Relaxed structures: I4/mmm Ba2SnO4(001) on P-3m1 Ge2As2Te5(0001)

5 cells of Ba2SnO4(001) on 6 of Ge2As2Te5(0001), with [010] along [11-20]; the film is strained by +3.1% and −0.8% in the plane and −0.6% along its normal. The learned potential PET-MAD placed the film on the substrate, for up to three pairs of terminations. DFT then relaxed up to 6 Å on each side of the interface, with the rest of the substrate held and the rest of the film rigid, and the same atoms of each slab alone.

The strained slab of I4/mmm Ba2SnO4(001) alone (30 Ba, 60 O and 15 Sn atoms), relaxed in r2SCAN+rVV10:
105
Lattice="4.111 0 0 0 21.3615 0 0 0 30.24" pbc="T T F"
O 2.608 1.514 6.495
O 2.608 5.786 6.495
O 2.608 10.058 6.495
O 2.608 14.331 6.495
O 2.608 18.603 6.495
Ba 0.553 3.649 6.623
Ba 0.553 7.922 6.623
Ba 0.553 12.194 6.623
Ba 0.553 16.466 6.623
Ba 0.553 20.738 6.623
O 0.553 1.513 8.534
Sn 2.608 1.513 8.523
O 2.608 3.649 8.522
O 0.553 5.785 8.534
Sn 2.608 5.786 8.523
O 2.608 7.922 8.522
O 0.553 10.058 8.534
Sn 2.608 10.058 8.523
O 2.608 12.194 8.522
O 0.553 14.33 8.534
Sn 2.608 14.33 8.523
O 2.608 16.466 8.522
O 0.553 18.602 8.534
Sn 2.608 18.602 8.523
O 2.608 20.739 8.522
Ba 0.553 3.649 10.456
Ba 0.553 7.921 10.456
Ba 0.553 12.194 10.456
Ba 0.553 16.466 10.456
Ba 0.553 20.738 10.456
O 2.608 1.514 10.583
O 2.608 5.786 10.583
O 2.608 10.058 10.583
O 2.608 14.33 10.583
O 2.608 18.603 10.583
O 0.554 3.649 13.06
O 0.554 7.921 13.06
O 0.554 12.194 13.06
O 0.554 16.466 13.06
O 0.554 20.738 13.06
Ba 2.61 1.513 13.192
Ba 2.61 5.785 13.192
Ba 2.61 10.057 13.192
Ba 2.61 14.33 13.192
Ba 2.61 18.602 13.192
O 0.554 1.513 15.122
Sn 0.554 3.649 15.122
O 2.61 3.649 15.122
O 0.554 5.785 15.122
Sn 0.554 7.921 15.122
O 2.61 7.921 15.122
O 0.554 10.057 15.122
Sn 0.554 12.193 15.122
O 2.61 12.193 15.122
O 0.554 14.33 15.122
Sn 0.554 16.466 15.122
O 2.61 16.466 15.122
O 0.554 18.602 15.122
Sn 0.554 20.738 15.122
O 2.61 20.738 15.122
Ba 2.61 1.512 17.051
Ba 2.61 5.785 17.051
Ba 2.61 10.057 17.051
Ba 2.61 14.329 17.051
Ba 2.61 18.602 17.051
O 0.554 3.649 17.183
O 0.554 7.921 17.183
O 0.554 12.193 17.183
O 0.554 16.465 17.183
O 0.554 20.738 17.183
O 2.608 1.518 19.651
O 2.608 5.79 19.651
O 2.608 10.062 19.651
O 2.608 14.335 19.651
O 2.608 18.607 19.651
Ba 0.55 3.648 19.786
Ba 0.55 7.92 19.786
Ba 0.55 12.193 19.786
Ba 0.55 16.465 19.786
Ba 0.55 20.737 19.786
O 0.552 1.512 21.702
Sn 2.607 1.514 21.71
O 2.608 3.651 21.714
O 0.552 5.785 21.702
Sn 2.607 5.787 21.71
O 2.608 7.923 21.714
O 0.552 10.057 21.702
Sn 2.607 10.059 21.71
O 2.608 12.195 21.714
O 0.552 14.329 21.702
Sn 2.607 14.331 21.71
O 2.608 16.468 21.714
O 0.552 18.602 21.702
Sn 2.607 18.603 21.71
O 2.608 20.74 21.714
Ba 0.555 3.648 23.627
Ba 0.555 7.921 23.627
Ba 0.555 12.193 23.627
Ba 0.555 16.465 23.627
Ba 0.555 20.738 23.627
O 2.605 1.516 23.739
O 2.605 5.788 23.739
O 2.605 10.061 23.739
O 2.605 14.333 23.739
O 2.605 18.605 23.739
